Relaxed point defects in Gd2Ru2O7 (Fd-3m)

Each is one defect in a periodic cell, named by the atoms that it adds and removes. Nearby atoms may have rearranged, and its site needn't be the most stable one. Unless it was free, the lattice is the bulk crystal's, which may come from another functional.

One interstitial O atom (Gd16O57Ru16, net moment 2 μB), relaxed in r2SCAN with the lattice free:
89
Lattice="-0.0364 10.2688 -0.0065 5.1155 5.1095 10.1988 20.5409 -0.0861 20.4008" pbc="T T T"
Ru 0.007 5.067 0.028
O 1.246 1.238 1.253
O 3.854 1.714 3.836
Gd 2.507 7.717 4.993
Ru 5.098 5.127 5.082
Gd 5.041 10.312 5.162
O 3.779 3.905 5.844
O 4.211 6.446 6.318
O 6.407 1.284 6.443
O 6.365 4.267 6.392
O 3.403 11.598 6.405
O 3.822 8.999 6.783
Ru 5.101 7.693 7.614
Gd 5.17 12.735 7.922
O 6.376 6.381 8.467
O 5.956 8.935 8.897
O 6.901 3.827 8.983
O 6.486 11.412 9.405
Ru 7.758 2.526 10.239
Gd 7.682 7.643 10.178
O 9.06 3.821 11.024
O 6.423 9.305 11.443
O 8.617 11.477 11.427
O 9.366 6.399 11.454
O 6.78 13.514 11.78
O 8.959 8.949 11.909
Gd 10.263 2.543 12.737
Ru 10.234 7.694 12.736
Ru 7.667 10.221 12.712
Gd 12.757 10.2 12.75
Ru 12.77 5.117 12.819
Gd 7.727 5.171 12.762
O 11.516 6.412 13.588
O 11.075 8.945 14.03
O 14.058 8.905 14.005
O 8.942 11.13 13.981
O 8.97 14.125 14.013
O 11.926 3.882 14.09
O 14.055 5.985 14.051
O 11.519 11.517 14.432
Ru 12.831 2.531 15.276
Gd 12.79 7.692 15.362
O 14.113 3.804 16.14
O 13.648 11.504 16.539
O 14.524 6.365 16.563
O 11.514 13.63 16.561
O 14.08 8.942 16.985
Gd 15.384 2.509 17.823
Gd 12.851 5.077 17.841
Ru 15.393 7.668 17.827
Ru 12.79 10.212 17.828
O 16.695 6.386 18.672
O 17.109 3.799 19.098
O 14.128 6.779 19.096
O 16.232 8.946 19.108
O 14.081 11.086 19.093
O 14.084 14.058 19.122
O 19.241 5.894 19.185
O 16.618 11.523 19.491
Ru 17.938 2.5 20.364
Gd 15.424 5.113 20.355
Gd 18.006 7.682 20.369
Ru 15.383 10.22 20.362
O 20.218 8.029 20.772
O 19.255 3.679 21.217
O 16.625 13.644 21.642
O 16.709 6.396 21.659
O 16.679 9.413 21.672
O 18.738 11.429 21.654
O 19.738 6.005 21.904
O 19.097 8.926 22.503
Ru 20.524 7.648 22.753
Gd 20.467 12.723 22.935
O 21.784 6.327 23.693
O 22.221 3.773 24.192
O 19.252 6.802 24.201
O 21.332 8.895 24.189
O 21.777 11.469 24.64
Gd 20.488 5.107 25.4
Ru 23.087 2.516 25.491
Ru 20.504 10.176 25.48
O 21.75 6.388 26.678
O 21.805 9.351 26.733
O 21.738 13.639 26.722
Gd 23.052 5.082 27.929
Ru 23.073 10.191 28.029
O 24.254 14.103 29.103
O 24.33 6.742 29.279
Gd 25.593 5.086 30.486
